Relaxed surfaces of ZrTe4 (P21/m)

Miller indices refer to the conventional cell with roughly a = 9.9 Å, b = 4.0 Å, c = 8.8 Å, beta = 99.9°. A slab's termination, or an adsorbate's site, needn't be the most stable one. Unless it was free, the lattice is the bulk crystal's, which may come from another functional.

A (001) slab (16 Te and 4 Zr atoms), relaxed in r2SCAN+rVV10:
20
Lattice="4.0053 0 0 0 9.953 0 0 0 30.2329" pbc="T T F"
Te 1.001 2.076 7.549
Te 1.001 4.771 8.008
Zr 3.004 3.131 9.462
Te 3.004 0.141 10.165
Te 1.001 7.441 10.457
Te 3.004 5.516 11.352
Te 1.001 2.875 11.641
Zr 1.001 9.84 12.338
Te 3.004 8.166 13.717
Te 3.004 0.885 14.314
Te 1.001 3.641 15.919
Te 1.001 6.313 16.515
Zr 3.004 4.639 17.895
Te 3.004 1.651 18.592
Te 1.001 8.963 18.881
Te 3.004 7.038 19.776
Te 1.001 4.385 20.068
Zr 1.001 1.395 20.771
Te 3.004 9.708 22.225
Te 3.004 2.45 22.684
